Relaxed surfaces of Fe23B6 (Fm-3m)

Miller indices refer to the conventional cell with roughly a = 10.7 Å. A slab's termination, or an adsorbate's site, needn't be the most stable one. Unless it was free, the lattice is the bulk crystal's, which may come from another functional.

A (111) slab with N added as an adsorbate (B12Fe46N, net moment 118.3 μB), relaxed in r2SCAN with the first 39 atoms held:
59
Lattice="7.5421 0 0 -3.771 6.5316 0 0 0 25.0154" pbc="T T F"
Fe -1.742 3.349 5.891
Fe 1.742 3.349 5.891
Fe 0 6.366 5.891
Fe 1.505 0.869 6.073
Fe 6.037 0.869 6.073
Fe 3.771 4.794 6.073
B 0 2.308 6.489
B -1.773 5.378 6.489
B 1.773 5.378 6.489
Fe 3.771 2.177 6.758
Fe 0 4.354 7.231
Fe 0 0 8.058
Fe 2.588 0 8.192
Fe 4.954 0 8.192
Fe -1.294 2.242 8.192
Fe 1.294 2.242 8.192
Fe -2.477 4.29 8.192
Fe 2.477 4.29 8.192
Fe 3.771 2.177 9.153
Fe 0 4.354 9.71
B 2.075 1.198 9.885
B 5.467 1.198 9.885
B 3.771 4.136 9.885
Fe 0 1.488 10.284
Fe -2.482 5.788 10.284
Fe 2.482 5.788 10.284
Fe 3.771 0.127 10.54
Fe 1.995 3.202 10.54
Fe 5.547 3.202 10.54
Fe 1.995 1.152 11.975
Fe 5.547 1.152 11.975
Fe 3.771 4.228 11.975
Fe 0 2.867 12.231
Fe -1.289 5.098 12.231
Fe 1.289 5.098 12.231
B 3.771 0.219 12.63
B 2.075 3.157 12.63
B 5.467 3.157 12.63
Fe 0 0 12.806
Fe 3.771 2.18 13.377
Fe 2.448 0.057 14.304
Fe 5.094 0.055 14.302
Fe 1.29 2.096 14.35
Fe 0 4.328 14.318
Fe 2.597 4.367 14.314
Fe 4.945 4.369 14.312
Fe 6.25 2.097 14.351
Fe -0.002 0.007 15.371
Fe 3.771 2.311 15.786
B -2.041 5.513 16.039
B 2.036 5.512 16.038
B -0.002 1.912 16.15
Fe -1.445 3.491 16.374
Fe 1.44 3.49 16.375
Fe -0.003 5.827 16.354
Fe 1.889 0.971 16.686
Fe 5.65 0.97 16.685
Fe 3.769 4.528 16.679
N 3.769 0.953 17.147
